Relaxed surfaces of Y6Ga2O (P21/c)

Miller indices refer to the conventional cell with roughly a = 6.3 Å, b = 7.6 Å, c = 11.2 Å, beta = 123.3°. A slab's termination, or an adsorbate's site, needn't be the most stable one. Unless it was free, the lattice is the bulk crystal's, which may come from another functional.

A (010) slab (8 Ga, 4 O and 24 Y atoms, net moment 11.7 μB), relaxed in r2SCAN:
36
Lattice="6.3623 0 0 -0.1659 9.4612 0 0 0 29.3619" pbc="T T F"
Y 4.201 0.052 8.142
Y 4.282 4.643 8.179
Y 0.261 7.48 8.643
Y 0.608 2.176 8.724
O 6.262 0.155 9.251
Ga 3.37 2.359 9.781
Ga 3.937 7.025 9.926
Y 1.816 5.069 10.66
Y 1.885 9.044 10.739
Y 5.24 0.443 11.364
Y 4.945 4.276 11.532
Ga 0.03 7.073 11.773
Y 2.196 2.387 12.672
O 2.846 4.684 12.836
Y 3.658 7.033 13.087
Ga 5.733 2.365 13.617
Y 0.78 5.279 14.069
Y 0.59 8.9 14.245
Y 3.854 4.169 15.117
Y 4.044 0.548 15.293
Ga 2.469 7.095 15.745
Y 0.56 2.303 16.275
O 5.944 9.415 16.526
Y 5.294 7.117 16.69
Ga 3.294 2.343 17.589
Y 1.681 9.007 17.83
Y 1.976 5.173 17.998
Y 5.15 4.313 18.623
Y 5.08 0.339 18.702
Ga 0.839 2.295 19.435
Ga 0.106 7.089 19.581
O 2.998 4.885 20.111
Y 3.706 6.907 20.637
Y 3.525 2.749 20.719
Y 0.937 4.782 21.22
Y 1.018 9.373 21.183

A (001) slab (16 Ga, 8 O and 48 Y atoms, net moment 27.4 μB), relaxed in r2SCAN:
72
Lattice="7.4548 0 0 0 12.7246 0 0 0 34.2223" pbc="T T F"
O 3.928 2.696 8.039
Y 2.482 1.147 8.273
Y 5.932 2.026 8.337
Y 2.352 7.367 8.29
Y 6.12 8.389 8.254
Y 3.436 4.006 9.805
Ga 0.796 2.703 10.019
Ga 4.601 6.728 9.987
Ga 0.86 9.093 10.022
Y 3.546 10.19 10.039
Ga 4.532 0.171 10.119
Y 7.217 5.471 10.084
Y 7.203 11.812 10.094
Y 2.267 0.855 11.841
Y 2.296 7.181 11.807
Y 6.16 1.925 11.876
Y 6.222 8.286 11.863
O 7.444 6.203 12.349
O 0.002 12.545 12.371
Y 1.269 4.143 12.879
Y 5.173 5.188 12.896
Y 1.292 10.51 12.908
Y 5.163 11.543 12.935
Y 0.22 0.56 14.718
Ga 6.629 3.331 14.733
Ga 2.91 5.787 14.73
Y 0.233 6.922 14.71
Y 3.935 2.225 14.78
Y 3.963 8.56 14.768
Ga 6.649 9.688 14.755
Ga 2.905 12.182 14.761
Y 1.423 3.964 16.587
Y 4.993 4.985 16.599
Y 1.451 10.32 16.589
Y 4.999 11.342 16.602
O 3.725 2.941 17.116
O 3.73 9.286 17.106
Y 2.456 0.885 17.62
Y 6.004 1.906 17.634
Y 2.462 7.241 17.623
Y 6.032 8.262 17.635
Y 3.519 10.002 19.442
Ga 4.55 0.045 19.461
Ga 0.806 2.539 19.468
Y 3.492 3.667 19.454
Y 7.222 5.305 19.512
Ga 4.545 6.44 19.492
Ga 0.826 8.895 19.489
Y 7.235 11.667 19.504
Y 2.292 0.684 21.288
Y 6.163 1.717 21.315
Y 2.281 7.039 21.326
Y 6.186 8.084 21.343
O 0.01 6.024 21.874
O 7.453 12.406 21.851
Y 1.294 10.302 22.346
Y 1.233 3.941 22.359
Y 5.159 5.046 22.415
Y 5.188 11.372 22.381
Y 0.252 0.414 24.128
Y 0.238 6.756 24.139
Ga 2.923 12.056 24.103
Y 3.909 2.037 24.183
Ga 6.595 3.134 24.2
Ga 2.854 5.498 24.235
Ga 6.659 9.524 24.203
Y 4.019 8.221 24.417
Y 5.103 4.86 25.932
Y 1.523 10.201 25.885
Y 4.973 11.08 25.949
Y 1.335 3.838 25.968
O 3.527 9.531 26.184

A (11-2) slab (12 Ga, 6 O and 36 Y atoms, net moment 21.7 μB), relaxed in r2SCAN with the first 20 atoms held:
54
Lattice="9.8007 0 0 -4.2379 10.6851 0 0 0 27.8818" pbc="T T F"
Y -0.372 1.554 11.662
O 0.716 6.467 11.935
Y 6.043 0.695 12.209
Y -1.573 7.261 12.356
Y 6.308 4.136 12.64
Y 3.263 2.381 13.215
Ga -0.527 9.826 13.233
Y 0.425 4.717 13.635
Y 1.788 7.979 13.702
Ga 3.913 10.066 13.715
O 5.67 2.249 14.078
Ga 3.19 5.117 14.44
Y 5.315 7.204 14.453
Y -3.123 10.466 14.521
Y 8.078 2.117 14.94
Ga 7.63 5.358 14.922
Y 5.033 0.362 15.515
Y -1.125 7.922 15.8
Y 5.298 3.804 15.947
O -3.414 8.716 16.22
Y 2.557 5.153 8.063
Y 6.022 9.174 8.058
O 4.443 4.302 8.274
Y 0.423 1.935 8.417
Y 7.487 0.071 9.043
Ga 3.583 7.705 8.954
Y 5.895 5.637 9.249
Y 4.48 2.468 9.397
Ga -1.827 7.726 9.497
O -4.169 10.673 9.825
Ga 7.332 2.86 10.068
Y -0.332 5.017 10.196
Y 0.948 8.25 10.267
Ga 1.902 3.12 10.631
Y -1.825 10.548 10.615
Y 4.969 8.722 11.281
Y 2.974 5.686 11.532
Y 1.958 2.935 16.461
Y 4.077 9.552 16.656
Y 2.149 6.422 16.861
Ga -0.312 1.399 17.485
Y -0.856 4.633 17.523
Y 6.114 6.938 17.856
Y -2.369 10.14 17.96
Ga 3.989 1.607 18.18
O 1.513 4.525 18.32
Y 6.876 2.004 18.602
Ga -0.912 7.429 18.662
Y 1.172 9.452 18.737
Y 3.849 4.383 19.106
Ga 3.488 7.517 19.211
Y 1.097 2.508 19.711
Y 4.611 10.067 20.01
Y 1.105 6.018 20.061

A (11-1) slab (12 Ga, 6 O and 36 Y atoms, net moment 21.5 μB), relaxed in r2SCAN with the first 22 atoms held:
54
Lattice="9.4626 0 0 0.1116 9.8 0 0 0 29.5351" pbc="T T F"
Y 0.647 6.531 12.207
Y 4.355 6.746 12.182
Y 7.225 8.712 12.194
Y 2.438 3.465 12.489
O 0.112 4.129 12.916
O 4.899 9.029 12.916
Y 7.248 4.793 13.344
Y 9.039 1.727 13.626
Y 2.573 9.347 13.639
Y 5.331 1.512 13.651
Ga 2.532 6.583 14.539
Ga 2.478 2.142 15.077
Y 5.434 7.951 15.177
Y 0.655 4.495 15.287
Y 9.142 7.892 15.385
Y 4.363 4.437 15.495
Ga 7.208 0.445 15.595
Ga 7.265 5.805 16.133
Y 0.647 0.86 17.046
Y 4.355 1.075 17.021
Y 7.225 3.041 17.033
Y 2.549 7.595 17.328
Y 2.007 0.03 7.959
O 9.445 9.533 8.443
Y 7.302 0.539 8.565
O 4.516 5.192 8.636
Y 5.323 7.159 8.766
Y 2.414 5.1 8.917
Y 9.119 7.326 8.863
Ga 2.318 2.337 9.775
Y 5.326 3.767 10.096
Ga 2.5 7.802 10.096
Y 9.021 3.723 10.577
Y 4.247 0.24 10.686
Y 0.509 0.234 10.762
Ga 7.203 6.129 10.763
Ga 7.142 1.663 11.224
O 0.262 8.286 17.728
O 4.925 3.37 17.785
Y 7.328 8.762 18.052
Y 2.549 3.778 18.341
Y 9.109 5.836 18.526
Y 5.464 5.682 18.56
Ga 2.481 1.064 19.419
Ga 2.614 6.287 19.944
Y 5.241 2.509 19.997
Y 0.724 8.695 20.046
Y 9.212 2.424 20.109
Y 4.424 8.731 20.214
Ga 7.173 0.418 20.445
Ga 7.287 4.643 20.709
Y 7.332 7.547 21.475
Y 0.501 5.482 21.745
Y 4.648 5.475 21.819

A (12-3) slab (16 Ga, 8 O and 48 Y atoms, net moment 29.2 μB), relaxed in r2SCAN with the first 32 atoms held:
72
Lattice="12.0464 0 0 -4.4381 14.0639 0 0 0 25.4588" pbc="T T F"
Y 7.903 3.19 10.735
Y 4.381 2.886 10.76
Ga 10.736 2.316 11.027
Ga 3.75 5.753 11.196
Y 5.802 11.088 11.293
Y -1.032 10 11.487
Y 2.143 11.422 11.485
Y -0.82 13.398 11.457
O 6.155 8.676 11.623
Y 1.083 3.955 11.789
Y 10.166 5.931 11.761
Y 1.294 7.352 11.76
Y 6.507 6.265 11.953
Ga -3.487 11.599 12.051
Ga 6.011 0.972 12.219
Y 8.844 0.099 12.511
Y 0.32 0.402 12.486
O 0.175 11.568 12.947
Y 4.468 8.67 13.409
Y 7.991 8.974 13.383
Ga -1.223 8.1 13.676
Ga 3.838 11.537 13.844
Y 10.328 2.808 13.942
Y 3.494 1.721 14.135
Y 6.669 3.142 14.133
Y 3.706 5.118 14.105
O 10.68 0.396 14.272
Y 1.17 9.739 14.438
Y -1.793 11.715 14.41
Y 1.382 13.136 14.408
Y 6.595 12.049 14.602
Ga 1.039 3.32 14.699
Y 3.417 11.399 8.194
Y -0.045 11.322 8.349
Ga 6.119 10.693 8.487
O 0.042 0.03 8.55
Y 5.871 5.024 8.631
Ga -0.807 14.029 8.661
Y -1.146 4.302 8.941
Y 2.034 5.675 8.863
Y -0.826 7.619 8.908
Y -3.422 12.236 9.019
Y 10.055 0.049 9.116
Y 6.359 0.65 9.146
Y 1.307 1.643 9.088
O 6.122 2.956 9.293
Ga 8.493 5.943 9.389
Ga 1.613 9.203 9.455
Y 4.469 8.306 9.833
Y 7.889 8.796 9.883
O 0.081 5.79 10.341
Ga 6.085 6.79 14.899
Y 8.91 5.91 15.118
Y 0.488 6.232 15.117
O 4.712 3.267 15.556
Y 8.957 0.277 16.034
Y 0.328 0.764 16.062
Ga -1.262 13.929 16.436
Ga 8.346 3.152 16.504
O -1.324 6.143 16.556
Y -1.517 8.438 16.74
Y 6.813 9.042 16.737
Y 3.694 10.947 16.736
Y 3.569 7.375 16.758
Y 5.614 1.465 16.971
Y 2.76 3.415 17.019
Y 5.928 4.825 16.976
Y -1.066 4.092 17.227
Ga 1.287 9.07 17.232
Ga 6.222 12.332 17.409
Y 0.37 11.77 17.521
Y -3.088 11.725 17.699

A (21-1) slab (16 Ga, 8 O and 48 Y atoms, net moment 28.1 μB), relaxed in r2SCAN:
72
Lattice="12.0464 0 0 -2.732 13.2672 0 0 0 26.3834" pbc="T T F"
Y -0.084 8.298 7.781
Ga 9.552 10.117 8.134
Y 9.567 5.056 8.297
Y 8.809 13.01 8.459
Ga 9.759 2.258 8.87
Y 2.772 6.298 8.89
Y 7.75 0.166 9.024
Y 4.115 2.775 9.05
Y 3.187 9.806 8.994
O 4.375 7.921 9.15
Y 6.819 10.227 9.127
Y 6.269 6.675 9.215
Ga 2.183 0.621 9.259
O 5.969 1.539 9.384
Y 0.415 3.116 9.379
Ga -0.086 6.041 9.601
Y -0.334 10.976 9.876
Y 9.541 8.076 10.291
Y 7.285 3.158 10.385
Y 4.961 0.07 10.894
Ga 4.785 4.919 10.951
Y 10.347 1.176 11.541
Y 4.214 7.83 11.604
Y 0.667 8.143 11.558
Ga 7.028 8.746 11.737
Ga 2.377 10.49 11.728
O 0.104 2.964 11.768
Y 10.464 4.748 11.755
O -1.293 9.612 11.81
Y 1.953 4.706 11.937
Y 8.811 11.065 11.929
Y 1.793 1.208 12.037
Y 5.127 11.3 12.076
Ga 7.508 0.987 12.409
Y 7.106 5.897 12.66
Y 4.936 2.98 13.142
Y -0.059 11.128 13.242
Y 9.817 8.21 13.723
Ga -2.632 13.121 13.974
Y -0.25 2.808 14.307
Y 3.084 12.9 14.347
Y 2.923 9.401 14.446
Y 8.111 3.042 14.455
O 6.169 4.496 14.573
Ga 9.895 5.361 14.646
Y 6.459 9.359 14.629
O 4.773 11.143 14.616
Ga 2.499 3.618 14.655
Y 4.209 5.964 14.825
Y 0.663 6.277 14.779
Y 6.575 12.932 14.842
Ga 0.091 9.189 15.432
Y 2.647 0.77 15.489
Y 9.638 10.95 15.998
Y 7.381 6.032 16.093
Y 5.21 3.131 16.508
Ga 4.962 8.066 16.782
Y 4.461 10.992 17.005
O -1.093 12.568 16.999
Ga 5.425 0.219 17.124
O 0.502 6.186 17.233
Y -1.392 7.433 17.169
Y 10.104 3.881 17.256
Y 0.762 11.332 17.334
Y 11.905 0.674 17.359
Y 1.689 4.302 17.389
Y 2.104 7.809 17.493
Ga 7.163 11.849 17.514
Y 8.113 1.098 17.924
Y 7.356 9.051 18.087
Ga 7.37 3.991 18.249
Y 4.96 5.809 18.602

A (12-1) slab (16 Ga, 8 O and 48 Y atoms, net moment 28 μB), relaxed in r2SCAN with the first 28 atoms held:
72
Lattice="9.4626 0 0 0.2232 14.7458 0 0 0 27.827" pbc="T T F"
Y 9.15 8.941 11.801
Y 5.442 8.746 11.896
Y 4.355 3.951 12.007
O 4.899 6.348 11.951
Y 0.647 3.756 12.101
Y 2.573 6.886 12.53
Y 0.767 12.101 12.462
Y 4.475 12.114 12.678
Ga 7.377 13.616 12.832
Ga 2.59 9.809 13.036
Y 2.438 0.952 13.373
O 0.112 1.72 13.559
Y 7.248 2.487 13.745
Ga 7.319 8.376 14.082
Ga 2.532 4.57 14.286
Y 5.434 6.072 14.44
Y 7.336 11.3 14.589
Y 9.142 6.084 14.656
Y 9.262 14.429 15.017
Y 5.554 14.235 15.112
Y 4.467 9.439 15.223
O 5.01 11.837 15.167
Y 0.759 9.244 15.317
Y 0.655 2.844 15.678
Y 2.684 12.374 15.746
Y 4.363 2.856 15.894
Ga 7.265 4.358 16.048
Ga 2.478 0.552 16.252
Ga 7.278 12.257 7.727
Ga 2.579 8.441 8.19
Y 5.448 9.851 8.197
Y 9.181 9.926 8.32
Y 7.147 0.361 8.438
Y 5.224 3.071 8.73
Y 9.056 3.337 8.736
Y 4.478 13.292 8.692
O 4.861 0.806 8.901
Y 0.738 13.03 8.945
Y 0.62 6.612 9.385
Y 2.411 1.329 9.458
Y 4.459 6.585 9.54
Ga 2.496 4.25 9.592
Ga 7.308 8.081 9.574
Y 2.607 10.361 10.238
O 0.229 11.017 10.33
Y 7.314 11.803 10.519
Ga 7.158 2.858 10.845
Ga 2.684 13.749 11.075
Y 5.291 0.56 11.329
Y 7.251 5.78 11.434
Y 9.035 0.582 11.459
Y 2.598 6.45 16.624
O 0.22 7.179 16.816
Y 7.326 7.948 16.957
Ga 2.619 10.035 17.522
Ga 7.389 13.931 17.452
Y 5.487 11.624 17.628
Y 9.249 11.564 17.563
Y 7.194 2.088 17.813
Y 9.193 5.179 18.153
O 4.801 2.645 18.266
Y 0.611 0.007 18.444
Y 4.371 0.194 18.443
Y 5.45 4.97 18.397
Y 2.593 3.063 18.831
Y 0.741 8.323 18.901
Y 4.486 8.435 19.068
Ga 7.391 9.902 19.114
Ga 2.667 5.944 19.402
O 0.481 12.823 19.589
Y 2.417 11.845 19.777
Y 7.797 12.753 20.112

A (023) slab (20 Ga, 10 O and 60 Y atoms, net moment 32 μB), relaxed in r2SCAN with the first 33 atoms held:
90
Lattice="6.3623 0 0 -0.3319 29.2954 0 0 0 26.903" pbc="T T F"
Ga 0.395 0.7 11.334
Y 4.312 5.057 11.264
O 3.098 11.592 11.261
Ga 2.703 15.341 11.342
Y 1.884 18.127 11.259
Y 1.029 3.61 11.383
Y 1.048 12.882 11.688
Y 1.903 27.673 11.796
Y 3.979 1.475 12.03
Y 5.481 16.156 11.99
O 0 5.691 12.465
Y 2.383 9.908 12.9
Y 0.549 24.521 12.94
Y 4.127 13.004 13.134
Y 4.982 27.795 13.243
Y 5.334 7.772 13.548
Ga 5.967 10.682 13.597
Ga 3.328 25.337 13.588
Ga 2.869 3.539 13.75
Y 2.05 6.325 13.667
Ga 0.23 18.194 13.741
Y 4.146 22.55 13.671
O 2.932 29.085 13.669
Y 0.863 21.104 13.79
Y 1.214 1.08 14.095
Y 2.069 15.871 14.204
Y 5.647 4.354 14.398
Y 3.813 18.968 14.438
O -0.166 23.184 14.873
Y 0.715 12.719 15.348
Y 2.217 27.401 15.308
Y 4.293 1.202 15.542
Y 5.148 15.993 15.65
O 0.059 0.471 8.117
Y 0.523 18.912 8.335
Y 2.465 4.631 8.387
Y 4.744 7.718 8.464
Y 4.538 22.318 8.489
Y 5.335 2.211 8.725
Ga 5.888 5.071 8.714
Y 2.063 0.771 8.784
Ga 3.424 19.652 8.757
Y 4.135 16.89 8.898
Ga 0.179 12.534 9.004
Y 0.854 15.457 9.001
Ga 2.572 27.22 9.054
Y 0.993 24.661 9.211
Y 5.414 28.058 9.31
O 2.834 23.439 9.361
Y 2.002 10.206 9.491
Y 3.773 13.296 9.568
O -0.177 17.446 10.03
Y 2.079 21.594 10.526
Y 0.801 6.965 10.579
Y 3.995 24.913 10.731
Y 5.176 10.372 10.821
Ga 3.564 7.887 11.097
Y 5.201 19.655 11.134
Ga 5.758 22.582 11.136
Y 5.154 25.252 15.934
Ga 3.476 13.552 16.032
Y 4.273 10.76 16.052
O 3.124 17.282 16.099
Y 1.892 23.779 16.095
Ga 5.801 28.178 16.071
Ga 0.419 6.31 16.217
Y 0.97 9.237 16.204
Ga 2.637 20.965 16.222
Y 1.027 18.498 16.516
Y 2.222 3.981 16.602
Y 4.087 7.302 16.788
Y 5.383 21.917 16.778
O -0.003 11.43 17.303
Y 2.433 15.593 17.791
Y 4.204 18.657 17.847
Y 0.818 0.933 17.857
O 3.391 5.462 17.985
Y 5.224 4.249 18.168
Ga 3.664 1.674 18.292
Y 5.338 13.422 18.34
Ga 6.026 16.334 18.337
Y 2.06 11.99 18.449
Y 3.976 28.087 18.416
Y 0.831 26.605 18.487
Ga 2.739 9.214 18.597
Ga 0.327 23.78 18.64
Y 1.669 6.517 18.863
Y 1.491 21.155 18.861
Y 5.64 9.999 18.986
Y 3.752 24.341 18.974

A (10-4) slab (16 Ga, 8 O and 48 Y atoms, net moment 27.7 μB), relaxed in r2SCAN:
72
Lattice="7.4548 0 0 0 21.4519 0 0 0 25.443" pbc="T T F"
Ga 4.652 2.981 7.872
Ga 6.53 13.707 7.872
Y 7.277 4.05 8.123
Y 3.906 14.776 8.123
Y 6.361 8.154 8.173
Y 4.821 18.88 8.173
Y 6.402 0.659 8.476
Y 4.78 11.384 8.476
Y 2.394 8.798 8.605
Y 1.334 19.524 8.605
O 0.336 9.829 8.702
O 3.392 20.555 8.702
Y 2.557 1.233 8.75
Y 1.171 11.959 8.75
Y 3.582 5.435 8.925
Y 0.145 16.16 8.925
Ga 0.854 6.415 9.385
Ga 2.873 17.141 9.385
Ga 4.62 8.673 10.463
Ga 6.562 19.399 10.463
Y 5.029 2.89 10.844
Y 6.153 13.616 10.844
Y 7.27 9.677 11.012
Y 3.912 20.403 11.012
Y 1.488 3.814 11.221
O 3.765 5.021 11.243
Y 6.044 6.139 11.245
Y 2.239 14.54 11.221
O 7.417 15.747 11.243
Y 5.138 16.865 11.245
Y 0.243 0.387 11.749
Y 3.484 11.113 11.749
Y 2.484 7.094 11.773
Y 1.244 17.82 11.773
Ga 2.948 1.407 12.246
Ga 0.779 12.133 12.246
Ga 6.675 3.609 13.197
Ga 4.507 14.335 13.197
Y 3.97 4.629 13.694
Y 4.971 8.648 13.67
Y 7.212 15.355 13.694
Y 6.211 19.374 13.67
Y 5.216 1.202 14.222
Y 1.411 9.603 14.198
O 3.69 10.72 14.2
Y 5.966 11.928 14.222
Y 2.317 20.329 14.198
O 0.037 21.446 14.2
Y 0.184 6.065 14.431
Y 3.543 16.791 14.431
Y 1.302 2.126 14.599
Y 2.426 12.852 14.599
Ga 2.835 7.069 14.98
Ga 0.892 17.795 14.98
Ga 6.601 9.327 16.058
Ga 4.582 20.053 16.058
Y 3.872 10.307 16.518
Y 7.31 21.033 16.518
Y 6.284 3.783 16.693
O 7.119 5.913 16.741
Y 4.898 14.509 16.693
O 4.063 16.639 16.741
Y 5.061 6.944 16.838
Y 6.121 17.67 16.838
Y 2.674 4.357 16.967
Y 1.053 15.083 16.967
Y 3.549 0.966 17.32
Y 1.094 7.588 17.27
Y 0.178 11.692 17.32
Y 2.633 18.314 17.27
Ga 0.924 2.035 17.571
Ga 2.803 12.761 17.571

A (21-3) slab (16 Ga, 8 O and 48 Y atoms, net moment 25.5 μB), relaxed in r2SCAN with the first 30 atoms held:
72
Lattice="12.0464 0 0 2.9073 13.3886 0 0 0 26.3151" pbc="T T F"
Y 6.314 7.841 11.108
Ga 6.57 12.831 11.136
Y 4.231 2.347 11.621
Y 13.147 8.831 11.598
Ga 6.123 5.013 11.743
Y 12.986 12.638 11.697
Y 7.753 2.606 11.781
Ga 1.398 3.223 11.904
Y 11.814 5.63 11.866
Y 3.29 5.889 12.026
Y 9.489 8.986 11.95
Y 9.327 12.793 12.049
Y 1.207 0.395 12.539
Ga 3.858 8.793 12.511
Y 6.526 10.593 13.101
O 6.067 1.542 13.215
O 7.521 8.236 13.215
Y 8.516 5.879 13.329
Y 10.927 2.688 13.891
Ga 11.183 7.679 13.918
Y 5.714 3.678 14.38
Y 11.751 10.583 14.403
Y 5.553 7.486 14.479
Ga 13.643 13.248 14.525
Y 4.381 0.477 14.649
Y 3.228 10.842 14.563
Y 2.056 3.833 14.733
Ga 8.919 11.459 14.687
Y 7.903 0.736 14.808
Y 1.894 7.641 14.831
Y 8.591 2.862 7.719
O 7.421 4.483 8.293
Ga 11.076 4.497 8.338
O 8.805 11.906 8.389
Y 13.869 12.891 8.431
Y 5.695 0.598 8.722
Y 11.876 7.423 8.75
Y 5.415 4.452 8.962
Ga 13.518 10.124 8.989
Y 3.258 7.82 9.122
Y 10.708 11.062 9.08
Y 1.778 4.62 9.237
Ga 9.08 8.391 9.223
Y 7.254 10.684 9.187
Y 1.973 0.91 9.277
Ga 8.495 0.622 9.649
Y 8.71 5.55 9.707
Y 11.018 2.383 10.361
O 1.454 6.696 10.414
O 2.951 13.366 10.368
Y 3.927 11.035 10.541
Ga 8.484 3.623 15.327
Y 8.679 8.666 15.339
Y 11.128 5.437 15.886
O 12.14 3.089 16.049
O 13.592 9.771 16.014
Y 1.085 0.713 16.056
Y 6.287 10.888 16.624
Ga 3.714 2.525 16.735
Y 10.166 2.214 17.187
Y 4.215 5.466 17.16
Y 7.802 5.772 17.198
Ga 5.955 8.033 17.243
Y 13.248 11.876 17.187
Y 11.771 8.677 17.285
Y 9.627 11.991 17.421
Ga 1.476 6.36 17.464
Y 6.506 2.324 17.567
Y 3.145 9.055 17.696
Y 1.206 3.561 18.014
Ga 4.002 11.935 18.057
Y 3.508 0.305 18.555

A (10-2) slab (8 Ga, 4 O and 24 Y atoms, net moment 12.5 μB), relaxed in r2SCAN:
36
Lattice="7.4548 0 0 0 11.4948 0 0 0 24.3706" pbc="T T F"
Y 3.584 3.837 7.906
Y 0.144 9.584 7.906
Y 4.841 0.608 8.13
Y 6.341 6.356 8.13
Ga 0.854 4.342 8.678
Ga 2.873 10.09 8.678
Y 1.463 1.263 8.845
Y 2.264 7.011 8.845
O 3.74 2.174 9.536
O 7.442 7.922 9.536
Y 6.039 3.144 10.179
Y 5.143 8.892 10.179
Ga 4.556 5.735 10.362
Ga 6.626 11.483 10.362
Y 2.474 3.747 11.04
Y 1.253 9.494 11.04
Y 3.945 0.663 11.488
Y 7.237 6.41 11.488
Y 0.218 1.471 12.883
Y 3.509 7.218 12.883
Y 4.981 4.135 13.331
Y 6.202 9.882 13.331
Ga 2.898 2.146 14.009
Ga 0.829 7.894 14.009
Y 1.416 4.737 14.191
Y 2.311 10.485 14.191
O 3.714 5.707 14.835
O 0.013 11.455 14.835
Y 5.191 0.871 15.525
Y 5.992 6.618 15.525
Ga 6.6 3.539 15.693
Ga 4.582 9.287 15.693
Y 1.114 1.526 16.24
Y 2.613 7.273 16.24
Y 3.871 4.045 16.464
Y 7.311 9.792 16.464

A (112) slab (16 Ga, 8 O and 48 Y atoms, net moment 25.7 μB), relaxed in r2SCAN with the first 33 atoms held:
72
Lattice="9.8007 0 0 2.4823 17.2234 0 0 0 25.5325" pbc="T T F"
Y 3.65 7.428 10.709
Y 4.66 10.752 10.716
Ga 3.603 1.584 11.12
Y 10.71 15.385 11.14
Y 7.797 13.292 11.289
Ga 8.044 1.128 11.406
Y 8.578 9.819 11.392
Y 2.3 4.22 11.591
O 9.693 5.092 11.638
Y 7.285 5.963 11.684
Y 1.007 0.365 11.883
Ga 1.542 9.056 11.869
Y 4.271 14.115 11.986
Y 11.158 12.022 12.135
Ga 5.982 8.6 12.156
Y 5.935 2.755 12.566
Y 7.408 16.655 12.559
O 8.869 11.681 12.967
Y 9.321 3.384 13.368
Y 10.33 6.708 13.374
Y 6.58 11.341 13.798
Ga 11.756 14.763 13.778
Y 3.667 9.248 13.947
Y 4.448 5.775 14.051
Ga 6.396 14.307 14.065
Y 7.971 0.177 14.249
O 5.563 1.048 14.296
Y 3.155 1.919 14.343
Ga 7.212 5.012 14.527
Y 9.16 13.544 14.541
Y 9.941 10.071 14.645
Ga 1.852 4.556 14.814
Y 7.028 7.978 14.794
O 4.803 2.472 8.172
Y 7.775 11.388 8.226
Y 8.766 14.795 8.331
Y 2.681 2.312 8.39
Y 11.96 17.2 8.719
Ga 7.546 5.88 8.756
Y 6.147 8.403 8.831
Y 2.897 13.768 8.849
Ga 2.353 5.2 8.892
Y 1.934 9.893 9.005
Y 5.141 4.378 9.142
Y 5.916 0.974 9.245
O 4.022 9.117 9.249
Ga 5.742 13.188 9.195
Y 5.44 16.076 9.408
Ga 10.13 12.484 9.455
Y 9.077 3.569 9.856
Y 10.057 6.807 9.952
O 3.189 15.734 10.248
Y 4.29 15.998 15.217
Y 3.135 12.519 15.267
O 4.775 7.664 15.687
Y 7.702 16.594 16.014
Y 6.243 2.596 16.071
Y 9.325 5.339 16.524
Ga 7.594 10.883 16.481
Y 0.391 1.857 16.628
Y 2.521 7.199 16.551
O 3.877 14.258 16.65
Ga 2.134 10.08 16.803
Y 5.944 13.466 16.887
Ga 3.092 0.961 17.081
Y 5.021 9.575 17.078
Y 11.584 14.989 17.083
Ga 7.809 0.356 17.156
Y 5.796 6.119 17.204
Y 3.046 3.839 17.434
Y 8.992 8.601 17.612
Y 9.965 11.983 17.699
